Relaxed point defects in KRbTe2Ta2O12 (Imm2)

Each is one defect in a periodic cell, named by the atoms that it adds and removes. Nearby atoms may have rearranged, and its site needn't be the most stable one. Unless it was free, the lattice is the bulk crystal's, which may come from another functional.

One O vacancy (K4O47Rb4Ta8Te8), relaxed in r2SCAN:
71
Lattice="-7.3182 -7.2093 0 0 -14.4186 0 -14.6363 -14.4186 10.2776" pbc="T T T"
Te -7.385 -19.85 0.128
Te -7.37 -12.567 0.067
Te -0.115 -8.973 0.07
O -7.519 -17.927 0.811
O -7.375 -10.749 0.778
O -1.803 -13.006 1.123
K -3.72 -10.993 1.114
O -8.895 -15.682 1.214
O -6.048 -8.45 1.219
O -8.773 -23.019 1.309
O -8.799 -12.904 1.291
O -6.128 -15.781 1.384
O -6.068 -12.939 1.389
K -3.311 -3.421 1.484
O -3.889 -6.972 1.875
O -3.848 -14.468 1.956
Ta -9.322 -21.528 2.51
Ta -9.299 -14.33 2.561
Ta -5.639 -14.399 2.684
Ta -5.562 -7.314 2.73
O -7.402 -21.282 2.96
O -7.518 -14.367 3.285
O -9.866 -15.749 3.824
O -9.712 -22.975 3.888
O -9.729 -20.157 3.877
O -12.508 -12.984 3.915
O -9.779 -12.925 3.868
O -12.478 -22.959 4.025
O -12.445 -20.185 3.967
Rb -7.426 -17.999 4.027
O -12.553 -15.856 3.983
Rb -7.413 -10.989 4.102
O -11.098 -25.172 4.428
O -11.081 -17.975 4.466
Te -11.025 -23.378 5.201
Te -11.042 -19.79 5.191
Te -11.046 -16.197 5.227
Te -11.11 -12.554 5.159
O -10.983 -21.576 5.936
O -11.143 -14.377 5.871
O -12.457 -26.587 6.411
O -9.615 -23.831 6.399
O -9.635 -19.352 6.394
O -9.617 -16.532 6.396
O -9.699 -12.218 6.392
O -12.331 -23.759 6.514
O -12.381 -19.41 6.477
O -12.408 -16.569 6.477
K -14.53 -21.914 6.718
K -14.452 -14.237 6.759
O -14.657 -25.112 7.059
O -14.66 -18.037 7.101
Ta -16.452 -25.205 7.744
Ta -16.497 -18.044 7.706
Ta -12.834 -25.21 7.842
Ta -12.827 -18.006 7.802
O -18.321 -32.464 8.418
O -18.312 -25.178 8.416
O -13.31 -26.667 8.994
O -15.952 -26.553 9.029
O -16.053 -23.715 8.996
Rb -18.243 -21.6 9.046
O -16.013 -19.452 9.028
Rb -18.223 -28.842 9.068
O -13.332 -23.806 9.13
O -13.264 -19.385 9.142
O -16.128 -16.685 9.083
O -13.347 -16.585 9.06
O -14.889 -28.875 9.468
O -14.649 -21.583 9.628
Te -14.753 -16.175 10.276
